Relaxed structures from a DFT study of the reaction O-H* + SiMe3Cl → O-SiMe3* + HCl (first ligand exchange) on hydroxylated monoclinic HfO2(-111), with 2.3 terminal OH and 2.3 bridging OH per nm²

They can include metastable forms and reference structures, such as a clean host or a free molecule. Learned potentials proposed many of the starting structures, and made any amorphous part.

A slab (C3ClH21Hf36O78Si), relaxed in r2SCAN+rVV10 with the first 45 atoms held:
140
Lattice="11.8704 0 0 -4.9449 11.0328 0 0 0 27.5" pbc="T T F"
H 5.751 0.775 6.004
H 0.148 4.439 6
H 6.411 8.122 6.001
O 6.536 0.742 6.556
O 0.933 4.409 6.553
O 7.196 8.091 6.554
H 7.313 2.317 6.789
H 1.708 5.995 6.787
H -3.897 9.674 6.787
O 7.827 3.063 7.194
O 2.221 6.74 7.193
O -3.384 10.418 7.194
O 10.59 0.437 7.717
O 4.985 4.115 7.717
O -0.62 7.793 7.717
O 4.18 0.523 7.891
O -1.425 4.201 7.891
O 4.84 7.878 7.891
O 1.743 1.992 8.309
Hf 9.5 2.307 8.263
O 8.008 5.67 8.308
Hf 3.895 5.984 8.263
O 2.403 9.348 8.307
Hf -1.71 9.662 8.263
Hf 6.26 0.164 8.485
O 8.253 0.694 8.528
Hf 3.756 2.563 8.468
Hf 0.655 3.841 8.484
O 2.648 4.372 8.528
Hf -1.849 6.241 8.467
Hf 6.92 7.519 8.484
O -2.957 8.05 8.527
Hf 4.416 9.918 8.467
Hf 0.508 0.409 8.787
Hf 6.774 4.087 8.787
Hf 1.168 7.764 8.787
O 5.817 2.116 9.188
O 0.213 5.793 9.187
O 6.478 9.47 9.187
O -0.556 2.245 9.378
O 5.71 5.923 9.378
O 0.104 9.6 9.378
O 8.502 3.201 9.728
O 2.897 6.879 9.728
O -2.708 10.556 9.728
O 3.697 2.767 10.434
O -1.905 6.443 10.434
O 4.359 10.119 10.434
O 6.613 0.147 10.786
O 1.009 3.826 10.789
O 7.273 7.505 10.79
O 0.205 0.297 10.937
O 6.469 3.98 10.941
O 0.866 7.654 10.938
Hf 5.491 1.977 11.294
Hf -0.113 5.655 11.295
Hf 6.152 9.331 11.295
Hf -0.268 2.275 11.546
Hf 0.392 9.631 11.545
O 4.224 0.412 11.616
O -1.378 4.09 11.62
Hf 5.994 5.959 11.568
O 4.884 7.768 11.614
O 9.625 1.681 11.673
Hf 8.51 3.496 11.748
O 4.021 5.357 11.686
O -1.585 9.036 11.677
Hf 2.911 7.173 11.754
Hf -2.7 10.848 11.751
Hf 8.361 0.12 11.982
Hf 2.755 3.792 11.986
Hf -2.85 7.475 11.983
O 8.037 5.474 12.35
O 1.769 1.788 12.354
O 2.43 9.148 12.356
O 7.235 1.954 12.498
O 1.636 5.632 12.506
O -3.977 9.306 12.511
O 4.544 2.995 12.845
O -1.053 6.685 12.843
O 5.214 10.358 12.847
O -0.283 2.518 13.579
O 5.988 6.234 13.6
O 0.379 9.895 13.575
O 8.81 3.521 13.916
O 3.211 7.211 13.941
O -2.408 10.875 13.922
O 2.41 3.643 14.08
O -3.172 7.337 14.081
O 3.083 11.028 14.072
Hf 1.471 1.674 14.511
Hf 7.739 5.36 14.494
Hf 2.13 9.04 14.506
O -0.006 5.064 14.726
O 5.599 1.388 14.752
Hf 7.591 1.928 14.799
Hf 4.488 3.203 14.807
Hf 1.994 5.602 14.788
Hf -1.104 6.885 14.806
O 6.253 8.742 14.784
Hf -3.621 9.275 14.809
Hf 5.155 10.574 14.807
O 0.247 0.089 15.017
Hf -1.256 3.468 15.032
O 6.511 3.771 14.988
O 0.904 7.45 14.993
Hf -0.6 10.82 15.038
Hf 4.996 7.151 15.113
O 4.059 5.213 15.347
O 9.662 1.57 15.413
O -1.545 8.922 15.413
O 3.259 1.655 15.579
O -2.334 5.337 15.572
O 3.913 9.061 15.551
O 0.42 2.714 16.103
O 6.746 6.362 16.091
O 1.078 10.068 16.104
H 0.939 3.46 16.5
H 7.246 7.131 16.481
H 1.594 10.816 16.501
O 7.314 1.364 16.742
O 1.695 5.042 16.725
O -3.878 8.659 16.744
H 8.131 1.297 17.244
H 5.776 4.114 17.206
H -3.06 8.614 17.246
H 2.476 5.101 17.282
H 4.154 3.728 17.871
Cl 4.314 7.192 17.882
C 5.175 4.037 18.114
H 7.595 6.109 18.518
H 5.616 3.252 18.736
Si 5.234 5.644 19.037
C 6.966 6.188 19.404
H 6.993 7.22 19.757
H 7.388 5.549 20.184
H 3.136 5.354 20.313
C 4.169 5.605 20.56
H 4.169 6.569 21.072
H 4.541 4.85 21.256

A slab (C3H20Hf36O78Si), relaxed in r2SCAN+rVV10 with the first 45 atoms held:
138
Lattice="11.8704 0 0 -4.9449 11.0328 0 0 0 27.5" pbc="T T F"
H 5.751 0.775 6.004
H 0.148 4.439 6
H 6.411 8.122 6.001
O 6.536 0.742 6.556
O 0.933 4.409 6.553
O 7.196 8.091 6.554
H 7.313 2.317 6.789
H 1.708 5.995 6.787
H -3.897 9.674 6.787
O 7.827 3.063 7.194
O 2.221 6.74 7.193
O -3.384 10.418 7.194
O 10.59 0.437 7.717
O 4.985 4.115 7.717
O -0.62 7.793 7.717
O 4.18 0.523 7.891
O -1.425 4.201 7.891
O 4.84 7.878 7.891
O 1.743 1.992 8.309
Hf 9.5 2.307 8.263
O 8.008 5.67 8.308
Hf 3.895 5.984 8.263
O 2.403 9.348 8.307
Hf -1.71 9.662 8.263
Hf 6.26 0.164 8.485
O 8.253 0.694 8.528
Hf 3.756 2.563 8.468
Hf 0.655 3.841 8.484
O 2.648 4.372 8.528
Hf -1.849 6.241 8.467
Hf 6.92 7.519 8.484
O -2.957 8.05 8.527
Hf 4.416 9.918 8.467
Hf 0.508 0.409 8.787
Hf 6.774 4.087 8.787
Hf 1.168 7.764 8.787
O 5.817 2.115 9.188
O 0.213 5.793 9.187
O 6.478 9.47 9.187
O -0.555 2.245 9.378
O 5.71 5.923 9.378
O 0.105 9.6 9.378
O 8.502 3.201 9.728
O 2.897 6.879 9.728
O -2.708 10.556 9.728
O 3.701 2.768 10.435
O -1.906 6.45 10.435
O 4.358 10.12 10.436
O 6.615 0.148 10.787
O 1.008 3.827 10.786
O 7.273 7.503 10.79
O 0.205 0.3 10.939
O 6.472 3.977 10.939
O 0.865 7.655 10.939
Hf 5.492 1.976 11.297
Hf -0.116 5.655 11.297
Hf 6.149 9.334 11.302
Hf -0.268 2.277 11.544
Hf 5.999 5.953 11.547
Hf 0.394 9.633 11.547
O 4.225 0.414 11.615
O -1.382 4.091 11.613
O 4.887 7.767 11.627
O 9.626 1.682 11.678
O 4.021 5.359 11.674
O -1.582 9.036 11.683
Hf 8.512 3.493 11.751
Hf 2.905 7.171 11.751
Hf -2.697 10.85 11.751
Hf 8.363 0.117 11.991
Hf 2.756 3.797 11.985
Hf -2.85 7.473 11.992
O 1.773 1.795 12.351
O 8.04 5.471 12.357
O 2.431 9.147 12.357
O 7.237 1.949 12.508
O 1.63 5.628 12.503
O -3.97 9.307 12.503
O 4.554 3.007 12.849
O 5.208 10.366 12.85
O -1.061 6.679 12.852
O -0.271 2.549 13.572
O 5.986 6.19 13.58
O 0.392 9.908 13.576
O 8.802 3.527 13.92
O 3.197 7.196 13.918
O -2.407 10.886 13.923
O 2.428 3.66 14.082
O -3.196 7.33 14.099
O 3.087 11.009 14.091
Hf 1.474 1.684 14.502
Hf 7.742 5.35 14.508
Hf 2.127 9.033 14.513
O -0.005 5.066 14.749
O 6.245 8.739 14.71
O 5.598 1.393 14.754
Hf 7.592 1.924 14.81
Hf 4.498 3.211 14.813
Hf 1.986 5.6 14.809
Hf -1.112 6.888 14.817
Hf -3.613 9.287 14.802
Hf 5.152 10.561 14.822
O 0.241 0.099 14.97
Hf -1.258 3.468 15.035
O 6.513 3.77 15.02
Hf 5.002 7.146 15.022
O 0.905 7.446 15.004
Hf -0.598 10.819 15.043
O 9.668 1.574 15.391
O 4.061 5.245 15.411
O -1.531 8.911 15.35
O 3.262 1.668 15.572
O -2.343 5.335 15.577
O 3.916 9.003 15.573
O 0.415 2.699 16.104
O 6.685 6.397 16.11
O 1.077 10.062 16.103
H 0.931 3.449 16.505
H 7.206 7.116 16.523
H 1.596 10.811 16.504
O 7.328 1.311 16.733
O 1.704 4.998 16.733
O -3.887 8.906 16.748
H 11.055 0.406 17.348
H 8.124 1.251 17.269
H 2.494 4.958 17.278
H 5.209 9.897 17.592
H 2.103 0.626 17.818
C 5.992 10.558 17.989
Si -4.244 9.643 18.163
H -1.921 10.364 18.608
C -2.893 10.865 18.571
H 5.622 10.921 18.953
H 6.682 7.622 19.245
H 1.893 0.317 19.538
C 7.476 8.335 19.484
H -3.464 7.771 19.58
H 7.245 8.77 20.46
